Relaxed structures from a DFT study of an adlayer of MoCp on Mo/N-terminated β-Mo2N(001)

They can include metastable forms and reference structures, such as a clean host or a free molecule. Learned potentials proposed many of the starting structures, and made any amorphous part.

A slab (C35H35Mo115N54), relaxed in rev-vdW-DF2 with the first 108 atoms held:
239
Lattice="12.7318 0 0 0 12.7318 0 0 0 30" pbc="T T F"
Mo 2.132 0 6
Mo 6.376 0 6
Mo 10.62 0 6
Mo 2.132 4.244 6
Mo 6.376 4.244 6
Mo 10.62 4.244 6
Mo 2.132 8.488 6
Mo 6.376 8.488 6
Mo 10.62 8.488 6
N 0.01 0 6.094
N 4.254 0 6.094
N 8.498 0 6.094
N 0.01 4.244 6.094
N 4.254 4.244 6.094
N 8.498 4.244 6.094
N 0.01 8.488 6.094
N 4.254 8.488 6.094
N 8.498 8.488 6.094
Mo 0.01 2.122 6.189
Mo 4.254 2.122 6.189
Mo 8.498 2.122 6.189
Mo 0.01 6.366 6.189
Mo 4.254 6.366 6.189
Mo 8.498 6.366 6.189
Mo 0.01 10.61 6.189
Mo 4.254 10.61 6.189
Mo 8.498 10.61 6.189
Mo 2.132 2.122 7.997
Mo 6.376 2.122 7.997
Mo 10.62 2.122 7.997
Mo 2.132 6.366 7.997
Mo 6.376 6.366 7.997
Mo 10.62 6.366 7.997
Mo 2.132 10.61 7.997
Mo 6.376 10.61 7.997
Mo 10.62 10.61 7.997
N 2.132 0 8.091
N 6.376 0 8.091
N 10.62 0 8.091
N 2.132 4.244 8.091
N 6.376 4.244 8.091
N 10.62 4.244 8.091
N 2.132 8.488 8.091
N 6.376 8.488 8.091
N 10.62 8.488 8.091
Mo 0.01 0 8.185
Mo 4.254 0 8.185
Mo 8.498 0 8.185
Mo 0.01 4.244 8.185
Mo 4.254 4.244 8.185
Mo 8.498 4.244 8.185
Mo 0.01 8.488 8.185
Mo 4.254 8.488 8.185
Mo 8.498 8.488 8.185
Mo 0.01 2.122 9.993
Mo 4.254 2.122 9.993
Mo 8.498 2.122 9.993
Mo 0.01 6.366 9.993
Mo 4.254 6.366 9.993
Mo 8.498 6.366 9.993
Mo 0.01 10.61 9.993
Mo 4.254 10.61 9.993
Mo 8.498 10.61 9.993
N 2.132 2.122 10.088
N 6.376 2.122 10.088
N 10.62 2.122 10.088
N 2.132 6.366 10.088
N 6.376 6.366 10.088
N 10.62 6.366 10.088
N 2.132 10.61 10.088
N 6.376 10.61 10.088
N 10.62 10.61 10.088
Mo 2.132 0 10.182
Mo 6.376 0 10.182
Mo 10.62 0 10.182
Mo 2.132 4.244 10.182
Mo 6.376 4.244 10.182
Mo 10.62 4.244 10.182
Mo 2.132 8.488 10.182
Mo 6.376 8.488 10.182
Mo 10.62 8.488 10.182
Mo 0.01 0 11.99
Mo 4.254 0 11.99
Mo 8.498 0 11.99
Mo 0.01 4.244 11.99
Mo 4.254 4.244 11.99
Mo 8.498 4.244 11.99
Mo 0.01 8.488 11.99
Mo 4.254 8.488 11.99
Mo 8.498 8.488 11.99
N 0.01 2.122 12.084
N 4.254 2.122 12.084
N 8.498 2.122 12.084
N 0.01 6.366 12.084
N 4.254 6.366 12.084
N 8.498 6.366 12.084
N 0.01 10.61 12.084
N 4.254 10.61 12.084
N 8.498 10.61 12.084
Mo 2.132 2.122 12.178
Mo 6.376 2.122 12.178
Mo 10.62 2.122 12.178
Mo 2.132 6.366 12.178
Mo 6.376 6.366 12.178
Mo 10.62 6.366 12.178
Mo 2.132 10.61 12.178
Mo 6.376 10.61 12.178
Mo 10.62 10.61 12.178
Mo 2.15 8.469 13.911
Mo 6.372 8.451 13.947
N 4.253 4.244 14.034
N 8.499 4.242 14.038
Mo 10.628 4.279 13.959
N 0.019 12.726 14.043
Mo 2.145 0.046 14.117
N 4.264 0.021 14.064
N 8.497 -0.001 14.071
Mo 6.369 0.084 14.129
N 0.021 4.249 14.055
Mo 2.117 4.212 14.142
Mo 6.386 4.234 14.105
N 0.029 8.488 14.076
N 4.274 8.491 14.057
N 8.497 8.494 14.057
Mo 10.606 8.524 14.107
Mo 10.622 12.624 14.087
Mo 0.099 2.129 14.234
Mo 4.268 2.135 14.242
Mo 8.393 2.131 14.218
Mo 4.263 6.375 14.238
Mo 8.497 6.37 14.218
Mo 4.204 10.601 14.225
Mo 8.576 10.606 14.236
Mo 12.709 10.599 14.221
Mo 12.728 6.381 14.251
N 2.158 8.528 15.927
Mo 4.242 4.301 16.007
N 10.648 4.267 15.998
Mo 10.641 6.329 15.96
Mo 2.15 6.42 16.035
Mo 6.42 6.433 16.035
N 6.401 8.52 16.007
Mo 2.189 10.625 16.003
Mo 8.488 0.018 16.141
Mo 12.685 0.117 16.078
Mo 2.055 2.136 16.064
Mo 10.566 2.108 16.065
Mo 6.426 2.15 16.093
Mo 0.129 4.212 16.103
Mo 8.382 4.193 16.082
Mo 8.594 8.522 16.104
Mo 12.695 8.493 16.116
Mo 10.575 10.601 16.06
Mo 4.229 12.569 16.116
N 2.106 0.022 16.221
N 6.339 0.052 16.225
Mo 4.256 8.526 16.162
Mo 6.372 10.604 16.153
N 10.606 12.68 16.192
N 6.31 4.318 16.294
N 10.644 8.446 16.306
N 2.197 4.297 16.367
H 5.732 1.581 17.922
Mo 12.355 2.212 17.936
Mo 8.794 2.408 17.896
Mo 1.938 8.453 17.926
Mo 8.303 10.519 17.882
Mo 10.557 4.242 18.026
Mo 4.276 10.341 18.017
H 11.479 10.532 18.017
H 2.77 2.116 18.141
Mo 6.282 8.306 18.065
H 3.697 0.627 18.347
H 11.747 8.029 18.309
H 1.321 12.465 18.36
C 10.482 10.556 18.532
H 6.25 12.507 18.536
C 1.772 1.946 18.599
C 6.411 2.208 18.568
H 4.26 6.109 18.556
H 6.839 5.367 18.722
H 0.538 5.852 18.656
H 8.754 6.364 18.681
C 1.083 0.688 18.82
H 10.219 0.035 18.852
C 12.686 8.013 18.853
C 4.037 12.469 18.877
H 4.841 3.757 19.025
H 10.048 8.378 19.008
C 5.04 6.607 19.128
C 0.754 6.835 19.068
C 9.915 11.75 19.106
C 5.402 12.109 19.063
H 7.863 0.618 19.239
C 6.414 6.248 19.188
C 9.842 9.425 19.171
C 9.332 5.67 19.279
C 5.652 3.125 19.39
C 7.317 1.535 19.493
C 1.206 2.909 19.509
H 1.539 3.937 19.621
H 7.934 3.944 19.615
C 8.95 4.337 19.657
H 11.188 6.816 19.721
C 0.5 9.07 19.655
H 0.102 10.077 19.747
C 3.255 11.621 19.738
C 0.119 0.895 19.84
C 10.632 5.896 19.767
C 4.862 7.774 19.914
H 2.188 11.653 19.906
C 1.784 7.18 19.98
C 7.069 7.2 20.033
C 5.468 11.074 20.01
H 3.93 8.291 20.059
C 8.907 9.932 20.113
C 8.945 11.351 20.064
H 12.159 0.147 20.225
C 0.208 2.243 20.272
C 10.062 3.74 20.333
H 2.56 6.511 20.342
H 8.102 7.195 20.349
C 1.627 8.548 20.336
H 6.387 10.619 20.344
C 11.111 4.7 20.355
C 4.153 10.783 20.439
C 6.106 8.125 20.483
C 6.073 3.022 20.71
H 8.331 12.01 20.673
C 7.098 2.039 20.782
H 10.067 2.751 20.784
H 12.093 4.597 20.802
H 8.313 9.341 20.799
H 2.23 9.096 21.049
H 12.353 2.664 21.079
H 6.275 8.917 21.203
H 3.89 10.072 21.214
H 5.705 3.617 21.545
H 7.641 1.751 21.683

A slab (C40H40Mo116N54), relaxed in rev-vdW-DF2 with the first 108 atoms held:
250
Lattice="12.7318 0 0 0 12.7318 0 0 0 30" pbc="T T F"
Mo 2.132 0 6
Mo 6.376 0 6
Mo 10.62 0 6
Mo 2.132 4.244 6
Mo 6.376 4.244 6
Mo 10.62 4.244 6
Mo 2.132 8.488 6
Mo 6.376 8.488 6
Mo 10.62 8.488 6
N 0.01 0 6.094
N 4.254 0 6.094
N 8.498 0 6.094
N 0.01 4.244 6.094
N 4.254 4.244 6.094
N 8.498 4.244 6.094
N 0.01 8.488 6.094
N 4.254 8.488 6.094
N 8.498 8.488 6.094
Mo 0.01 2.122 6.189
Mo 4.254 2.122 6.189
Mo 8.498 2.122 6.189
Mo 0.01 6.366 6.189
Mo 4.254 6.366 6.189
Mo 8.498 6.366 6.189
Mo 0.01 10.61 6.189
Mo 4.254 10.61 6.189
Mo 8.498 10.61 6.189
Mo 2.132 2.122 7.997
Mo 6.376 2.122 7.997
Mo 10.62 2.122 7.997
Mo 2.132 6.366 7.997
Mo 6.376 6.366 7.997
Mo 10.62 6.366 7.997
Mo 2.132 10.61 7.997
Mo 6.376 10.61 7.997
Mo 10.62 10.61 7.997
N 2.132 0 8.091
N 6.376 0 8.091
N 10.62 0 8.091
N 2.132 4.244 8.091
N 6.376 4.244 8.091
N 10.62 4.244 8.091
N 2.132 8.488 8.091
N 6.376 8.488 8.091
N 10.62 8.488 8.091
Mo 0.01 0 8.185
Mo 4.254 0 8.185
Mo 8.498 0 8.185
Mo 0.01 4.244 8.185
Mo 4.254 4.244 8.185
Mo 8.498 4.244 8.185
Mo 0.01 8.488 8.185
Mo 4.254 8.488 8.185
Mo 8.498 8.488 8.185
Mo 0.01 2.122 9.993
Mo 4.254 2.122 9.993
Mo 8.498 2.122 9.993
Mo 0.01 6.366 9.993
Mo 4.254 6.366 9.993
Mo 8.498 6.366 9.993
Mo 0.01 10.61 9.993
Mo 4.254 10.61 9.993
Mo 8.498 10.61 9.993
N 2.132 2.122 10.088
N 6.376 2.122 10.088
N 10.62 2.122 10.088
N 2.132 6.366 10.088
N 6.376 6.366 10.088
N 10.62 6.366 10.088
N 2.132 10.61 10.088
N 6.376 10.61 10.088
N 10.62 10.61 10.088
Mo 2.132 0 10.182
Mo 6.376 0 10.182
Mo 10.62 0 10.182
Mo 2.132 4.244 10.182
Mo 6.376 4.244 10.182
Mo 10.62 4.244 10.182
Mo 2.132 8.488 10.182
Mo 6.376 8.488 10.182
Mo 10.62 8.488 10.182
Mo 0.01 0 11.99
Mo 4.254 0 11.99
Mo 8.498 0 11.99
Mo 0.01 4.244 11.99
Mo 4.254 4.244 11.99
Mo 8.498 4.244 11.99
Mo 0.01 8.488 11.99
Mo 4.254 8.488 11.99
Mo 8.498 8.488 11.99
N 0.01 2.122 12.084
N 4.254 2.122 12.084
N 8.498 2.122 12.084
N 0.01 6.366 12.084
N 4.254 6.366 12.084
N 8.498 6.366 12.084
N 0.01 10.61 12.084
N 4.254 10.61 12.084
N 8.498 10.61 12.084
Mo 2.132 2.122 12.178
Mo 6.376 2.122 12.178
Mo 10.62 2.122 12.178
Mo 2.132 6.366 12.178
Mo 6.376 6.366 12.178
Mo 10.62 6.366 12.178
Mo 2.132 10.61 12.178
Mo 6.376 10.61 12.178
Mo 10.62 10.61 12.178
Mo 10.631 4.256 13.938
Mo 2.129 0.012 14.014
N 4.254 0.019 14.042
Mo 2.121 4.158 14.039
N 8.494 4.248 14.043
N 4.244 4.25 14.031
Mo 6.354 8.492 13.958
N 0.009 12.704 14.037
Mo 6.377 0.083 14.129
N 0.013 4.23 14.061
Mo 6.379 4.235 14.134
Mo 2.135 8.515 14.064
N 4.224 8.5 14.076
N 8.488 8.492 14.059
Mo 10.63 8.509 14.143
N 12.728 8.477 14.066
N 8.496 12.724 14.085
Mo 10.623 12.652 14.111
Mo 0.021 2.136 14.215
Mo 4.301 2.124 14.208
Mo 8.435 2.13 14.229
Mo 0.025 6.358 14.244
Mo 4.25 6.374 14.24
Mo 8.483 6.376 14.229
Mo 4.216 10.599 14.219
Mo 12.697 10.593 14.231
Mo 8.597 10.583 14.255
Mo 2.119 6.39 15.905
Mo 6.39 6.448 15.935
Mo 6.448 2.131 16.049
Mo 4.315 4.173 16.025
N 10.665 4.223 15.975
Mo 10.59 6.303 16.001
N 6.177 8.496 15.999
Mo 2.104 10.707 16.011
Mo 12.728 0.153 16.069
Mo 2.142 2.08 16.067
Mo 10.591 2.114 16.091
Mo 8.421 4.214 16.087
Mo 0.123 8.471 16.075
Mo 8.658 8.506 16.106
Mo 6.392 10.584 16.102
Mo 10.545 10.601 16.073
Mo 4.322 12.596 16.078
Mo 8.484 12.711 16.14
N 2.146 0.025 16.178
Mo 0.072 4.132 16.164
N 2.217 4.384 16.243
Mo 4.043 8.575 16.184
N 10.637 12.668 16.222
N 6.373 0.047 16.254
N 6.378 4.3 16.301
N 10.738 8.442 16.327
N 1.999 7.798 17.152
H 5.582 2.082 17.946
Mo 8.77 2.348 17.899
Mo 10.716 4.311 18.02
Mo 6.362 8.527 18.041
Mo 8.179 10.34 17.982
Mo 12.656 2.214 18.103
Mo 2.153 3.448 18.069
H 5.004 6.029 18.103
Mo 2.018 9.45 18.108
Mo 4.356 10.497 18.091
H 7.69 5.883 18.341
H 11.285 10.605 18.273
H 11.271 12.49 18.312
C 6.594 2.162 18.442
H 4.964 4.212 18.396
H 1.101 12.172 18.429
H 9.939 7.135 18.467
H 2.923 0.345 18.64
H 12.617 6.56 18.59
H 7.149 0.011 18.752
H 9.587 0.017 18.848
H 3.137 6.229 18.799
C 5.599 6.541 18.842
C 10.306 10.604 18.782
C 7.016 6.503 18.927
C 0.55 0.172 19.018
C 11.879 0.275 19.019
C 7.28 1.046 19.049
C 4.082 4.191 19.023
H 6.704 4.349 18.978
C 10.42 6.345 19.039
H 12.268 8.786 18.998
C 7.056 3.344 19.123
C 11.816 6.05 19.114
C 9.534 11.735 19.221
C 3.433 12.305 19.208
C 3.184 5.271 19.305
H 5.42 0.494 19.412
H 10.268 8.495 19.504
C 9.814 9.473 19.495
C 4.779 12.388 19.607
C 0.275 9.081 19.744
C 2.91 11.071 19.727
C 9.736 5.385 19.844
H 1.556 7.238 19.822
C 5.114 7.503 19.766
C 1.049 1.14 19.933
C 11.485 1.285 19.929
H 4.249 2.148 19.935
C 3.72 3.091 19.853
C 11.966 4.908 19.941
C 7.402 7.445 19.914
H 4.073 7.746 19.939
H 1.836 10.828 19.865
H 8.675 5.358 20.029
C 8.088 1.547 20.099
H 10.477 1.612 20.137
C 7.956 2.949 20.14
H 0.162 4.418 20.166
C 8.591 11.285 20.165
H 2.074 1.223 20.254
H 8.414 7.577 20.26
C 1.243 8.164 20.29
C 5.13 11.216 20.318
C 10.691 4.501 20.399
C 2.347 4.865 20.359
C 6.235 8.065 20.427
C 8.776 9.902 20.351
C 3.974 10.409 20.42
C 12.669 1.836 20.478
C 2.652 3.526 20.681
H 12.038 10.878 20.713
H 6.102 10.984 20.734
H 7.858 11.885 20.686
H 8.712 0.972 20.773
C 0.009 10.052 20.781
H 8.404 3.591 20.888
H 1.61 5.488 20.854
H 3.865 9.488 20.976
H 10.497 3.678 21.079
H 8.272 9.319 21.109
H 12.715 2.618 21.229
H 6.196 8.807 21.218
H 2.195 2.952 21.481
C 1.572 8.59 21.581
C 0.808 9.75 21.881
H 2.292 8.109 22.245
H 0.865 10.329 22.802

A slab (C40H40Mo116N54), relaxed in rev-vdW-DF2 with the first 108 atoms held:
250
Lattice="12.7318 0 0 0 12.7318 0 0 0 30" pbc="T T F"
Mo 2.132 0 6
Mo 6.376 0 6
Mo 10.62 0 6
Mo 2.132 4.244 6
Mo 6.376 4.244 6
Mo 10.62 4.244 6
Mo 2.132 8.488 6
Mo 6.376 8.488 6
Mo 10.62 8.488 6
N 0.01 0 6.094
N 4.254 0 6.094
N 8.498 0 6.094
N 0.01 4.244 6.094
N 4.254 4.244 6.094
N 8.498 4.244 6.094
N 0.01 8.488 6.094
N 4.254 8.488 6.094
N 8.498 8.488 6.094
Mo 0.01 2.122 6.189
Mo 4.254 2.122 6.189
Mo 8.498 2.122 6.189
Mo 0.01 6.366 6.189
Mo 4.254 6.366 6.189
Mo 8.498 6.366 6.189
Mo 0.01 10.61 6.189
Mo 4.254 10.61 6.189
Mo 8.498 10.61 6.189
Mo 2.132 2.122 7.997
Mo 6.376 2.122 7.997
Mo 10.62 2.122 7.997
Mo 2.132 6.366 7.997
Mo 6.376 6.366 7.997
Mo 10.62 6.366 7.997
Mo 2.132 10.61 7.997
Mo 6.376 10.61 7.997
Mo 10.62 10.61 7.997
N 2.132 0 8.091
N 6.376 0 8.091
N 10.62 0 8.091
N 2.132 4.244 8.091
N 6.376 4.244 8.091
N 10.62 4.244 8.091
N 2.132 8.488 8.091
N 6.376 8.488 8.091
N 10.62 8.488 8.091
Mo 0.01 0 8.185
Mo 4.254 0 8.185
Mo 8.498 0 8.185
Mo 0.01 4.244 8.185
Mo 4.254 4.244 8.185
Mo 8.498 4.244 8.185
Mo 0.01 8.488 8.185
Mo 4.254 8.488 8.185
Mo 8.498 8.488 8.185
Mo 0.01 2.122 9.993
Mo 4.254 2.122 9.993
Mo 8.498 2.122 9.993
Mo 0.01 6.366 9.993
Mo 4.254 6.366 9.993
Mo 8.498 6.366 9.993
Mo 0.01 10.61 9.993
Mo 4.254 10.61 9.993
Mo 8.498 10.61 9.993
N 2.132 2.122 10.088
N 6.376 2.122 10.088
N 10.62 2.122 10.088
N 2.132 6.366 10.088
N 6.376 6.366 10.088
N 10.62 6.366 10.088
N 2.132 10.61 10.088
N 6.376 10.61 10.088
N 10.62 10.61 10.088
Mo 2.132 0 10.182
Mo 6.376 0 10.182
Mo 10.62 0 10.182
Mo 2.132 4.244 10.182
Mo 6.376 4.244 10.182
Mo 10.62 4.244 10.182
Mo 2.132 8.488 10.182
Mo 6.376 8.488 10.182
Mo 10.62 8.488 10.182
Mo 0.01 0 11.99
Mo 4.254 0 11.99
Mo 8.498 0 11.99
Mo 0.01 4.244 11.99
Mo 4.254 4.244 11.99
Mo 8.498 4.244 11.99
Mo 0.01 8.488 11.99
Mo 4.254 8.488 11.99
Mo 8.498 8.488 11.99
N 0.01 2.122 12.084
N 4.254 2.122 12.084
N 8.498 2.122 12.084
N 0.01 6.366 12.084
N 4.254 6.366 12.084
N 8.498 6.366 12.084
N 0.01 10.61 12.084
N 4.254 10.61 12.084
N 8.498 10.61 12.084
Mo 2.132 2.122 12.178
Mo 6.376 2.122 12.178
Mo 10.62 2.122 12.178
Mo 2.132 6.366 12.178
Mo 6.376 6.366 12.178
Mo 10.62 6.366 12.178
Mo 2.132 10.61 12.178
Mo 6.376 10.61 12.178
Mo 10.62 10.61 12.178
Mo 2.117 4.202 13.935
Mo 10.632 4.259 13.927
Mo 2.13 0.024 14.03
N 4.259 0.015 14.046
N 8.497 4.248 14.037
Mo 6.35 8.485 13.973
N 0.016 12.708 14.044
Mo 6.378 0.096 14.137
N 0.004 4.244 14.054
Mo 6.384 4.243 14.14
N 4.244 4.255 14.056
N 0.007 8.481 14.066
Mo 2.139 8.523 14.056
N 4.218 8.491 14.082
N 8.491 8.489 14.058
Mo 10.642 8.5 14.133
N 8.497 12.724 14.078
Mo 10.627 12.656 14.086
Mo 0.058 2.135 14.214
Mo 4.285 2.126 14.213
Mo 8.435 2.131 14.22
Mo 8.476 6.379 14.227
Mo 4.206 10.598 14.225
Mo 12.714 10.591 14.232
Mo 0.034 6.358 14.251
Mo 4.249 6.359 14.263
Mo 8.596 10.585 14.25
Mo 6.381 6.438 15.945
Mo 2.104 2.082 15.986
N 2.157 4.206 15.997
N 10.629 4.231 15.97
Mo 2.12 6.278 16.045
Mo 10.581 6.306 16.004
N 6.172 8.486 16.014
Mo 2.112 10.726 16.026
Mo 12.726 0.173 16.078
Mo 6.447 2.145 16.064
Mo 10.598 2.121 16.095
Mo 4.302 4.139 16.077
Mo 8.415 4.225 16.076
Mo 0.155 8.452 16.077
Mo 8.678 8.503 16.097
Mo 6.389 10.582 16.076
Mo 10.574 10.609 16.056
Mo 4.334 12.601 16.08
Mo 8.471 12.713 16.129
N 2.154 0.032 16.185
Mo 0.032 4.157 16.159
Mo 4.036 8.57 16.194
N 10.628 12.687 16.182
N 6.376 0.051 16.261
N 6.356 4.301 16.332
N 10.757 8.441 16.307
N 2.029 7.843 17.125
Mo 8.785 2.351 17.886
Mo 8.262 10.391 17.925
H 5.589 2.112 17.967
Mo 2.263 4 18.016
Mo 10.72 4.307 18.027
Mo 6.425 8.598 18.04
Mo 0.085 2.339 18.053
Mo 2.085 9.481 18.125
Mo 4.417 10.528 18.111
H 11.397 10.636 18.104
H 11.526 12.445 18.115
H 5.135 6.053 18.17
H 7.828 5.961 18.293
C 6.614 2.184 18.443
H 1.36 12.29 18.397
H 10.009 7.125 18.539
C 10.402 10.654 18.602
H 7.18 0.033 18.743
H 9.732 0.079 18.689
H 3.051 0.414 18.727
H 5.105 4.299 18.718
H 12.668 6.484 18.658
C 12.078 0.316 18.81
H 6.799 4.384 18.942
C 5.752 6.599 18.87
C 7.171 6.58 18.901
H 12.324 8.861 18.923
C 0.743 0.249 18.962
C 7.31 1.066 19.043
H 3.398 6.456 18.991
C 7.098 3.366 19.115
C 10.467 6.322 19.108
C 9.67 11.802 19.074
C 4.162 4.34 19.224
C 11.852 5.988 19.172
H 10.382 8.553 19.342
C 9.931 9.53 19.349
C 3.538 12.344 19.27
C 3.315 5.472 19.426
H 5.512 0.521 19.552
C 11.564 1.259 19.742
C 0.297 9.166 19.697
C 4.873 12.403 19.698
H 1.598 7.35 19.789
C 5.296 7.557 19.821
C 2.986 11.106 19.753
H 10.529 1.527 19.896
H 3.994 2.229 19.928
C 3.57 3.227 19.874
C 9.754 5.358 19.881
C 7.584 7.526 19.872
H 1.906 10.882 19.874
C 1.112 1.161 19.979
C 11.965 4.813 19.963
C 8.128 1.566 20.088
C 7.991 2.966 20.135
H 8.693 5.36 20.062
H 4.267 7.79 20.052
C 8.763 11.36 20.062
H 0.143 4.29 20.186
C 2.244 5.063 20.247
H 8.605 7.665 20.185
C 1.265 8.265 20.26
C 8.949 9.979 20.256
H 2.105 1.276 20.384
C 10.681 4.429 20.407
C 6.434 8.127 20.436
C 4.036 10.414 20.441
C 5.205 11.207 20.373
C 12.664 1.775 20.459
C 2.402 3.692 20.528
H 1.463 5.701 20.639
H 12.031 10.965 20.633
H 8.037 11.949 20.605
C 0.003 10.141 20.72
H 8.766 1 20.757
H 6.171 10.964 20.798
H 8.434 3.604 20.886
H 8.47 9.408 21.039
H 3.908 9.487 20.982
H 10.467 3.589 21.06
H 1.787 3.131 21.216
H 6.416 8.863 21.234
H 12.595 2.491 21.273
C 1.564 8.697 21.559
C 0.783 9.85 21.838
H 2.274 8.225 22.24
H 0.818 10.434 22.756
